Relaxed structures: Im-3m Na(100) on P4/mmm FePt(001)

2 cells of Na(100) on 5 of FePt(001), with [011] along [120]; the film is strained by +3.1% and +3.1% in the plane and −3.5% along its normal. The learned potential PET-MAD placed the film on the substrate, for up to three pairs of terminations. DFT then relaxed up to 6 Å on each side of the interface, with the rest of the substrate held and the rest of the film rigid, and the same atoms of each slab alone.

The interface (Fe20Na12Pt20), relaxed in r2SCAN+rVV10:
52
Lattice="2.7272 5.4544 0 -5.4544 2.7272 0 0 0 38.4" pbc="T T F"
Fe 0 0 7.124
Fe -2.727 2.727 7.124
Fe 0 2.727 7.124
Fe -2.727 5.454 7.124
Fe 0 5.454 7.124
Pt -1.364 1.364 8.979
Pt -4.091 4.091 8.979
Pt -1.364 4.091 8.979
Pt 1.364 4.091 8.979
Pt -1.364 6.818 8.979
Fe 0 0 10.833
Fe -2.727 2.727 10.833
Fe 0 2.727 10.833
Fe -2.727 5.454 10.833
Fe 0 5.454 10.833
Pt -1.364 1.364 12.688
Pt -4.091 4.091 12.688
Pt -1.364 4.091 12.688
Pt 1.364 4.091 12.688
Pt -1.364 6.818 12.688
Fe 0 0 14.543
Fe -2.727 2.727 14.543
Fe 0 2.727 14.543
Fe -2.727 5.454 14.543
Fe 0 5.454 14.543
Pt -1.364 1.364 16.375
Pt -4.089 4.089 16.389
Pt -1.362 4.092 16.392
Pt 1.362 4.09 16.391
Pt -1.366 6.82 16.389
Fe -0.013 0.022 18.245
Fe -2.714 2.704 18.246
Fe -0.021 2.706 18.244
Fe -2.727 5.455 18.229
Fe 0.02 5.476 18.244
Pt -4.083 4.083 20
Pt -1.354 4.096 19.988
Pt 1.355 4.086 19.987
Pt -1.372 6.826 20.002
Pt -1.364 1.363 20.099
Na -2.61 3.008 22.29
Na -2.857 7.902 22.295
Na 0.515 2.675 22.352
Na -0.533 5.505 22.363
Na -1.387 1.384 25.301
Na -2.752 5.475 25.252
Na -4.117 2.749 27.397
Na -0.026 4.112 27.397
Na -1.402 1.37 29.404
Na -2.765 5.461 29.404
Na -4.129 2.738 31.419
Na -0.038 4.101 31.419

The strained slab of Im-3m Na(100) alone (Na12), relaxed in r2SCAN+rVV10:
12
Lattice="2.7272 5.4544 0 -5.4544 2.7272 0 0 0 24" pbc="T T F"
Na -1.413 1.41 6.982
Na -2.777 5.497 6.976
Na -4.144 2.773 9.015
Na -0.047 4.137 9.013
Na -1.411 1.407 10.988
Na -2.775 5.494 10.991
Na -4.129 2.769 13.002
Na -0.038 4.133 13.002
Na -1.414 1.391 15.009
Na -2.778 5.481 15.009
Na -4.141 2.758 17.024
Na -0.05 4.122 17.024

The interface (Fe20Na12Pt20), relaxed in r2SCAN+rVV10:
52
Lattice="2.7272 5.4544 0 -5.4544 2.7272 0 0 0 38.4" pbc="T T F"
Pt -1.364 1.364 7.042
Pt -4.091 4.091 7.042
Pt -1.364 4.091 7.042
Pt 1.364 4.091 7.042
Pt -1.364 6.818 7.042
Fe 0 0 8.897
Fe -2.727 2.727 8.897
Fe 0 2.727 8.897
Fe -2.727 5.454 8.897
Fe 0 5.454 8.897
Pt -1.364 1.364 10.751
Pt -4.091 4.091 10.751
Pt -1.364 4.091 10.751
Pt 1.364 4.091 10.751
Pt -1.364 6.818 10.751
Fe 0 0 12.606
Fe -2.727 2.727 12.606
Fe 0 2.727 12.606
Fe -2.727 5.454 12.606
Fe 0 5.454 12.606
Pt -1.364 1.364 14.46
Pt -4.091 4.091 14.46
Pt -1.364 4.091 14.46
Pt 1.364 4.091 14.46
Pt -1.364 6.818 14.46
Fe -2.75 2.736 16.303
Fe 0.033 2.726 16.312
Fe -0.001 5.439 16.315
Fe -2.738 5.468 16.318
Fe -2.726 8.173 16.318
Pt -1.376 1.363 18.12
Pt -1.359 4.078 18.137
Pt -4.084 4.093 18.206
Pt 1.368 4.084 18.242
Pt -1.367 6.83 18.186
Fe -0.053 0.151 19.981
Fe -0.104 2.684 19.982
Fe -2.569 5.373 19.953
Fe -0.025 5.488 19.989
Fe -2.695 2.679 20.061
Na -3.978 4.273 22.507
Na -1.693 1.169 22.634
Na -0.75 4.065 22.609
Na -2.28 6.856 22.675
Na -3.004 2.681 25.591
Na 1.082 3.988 25.598
Na -0.282 1.284 27.703
Na -1.646 5.375 27.703
Na -3.021 2.633 29.71
Na 1.07 3.997 29.71
Na -0.294 1.274 31.726
Na -1.657 5.364 31.726
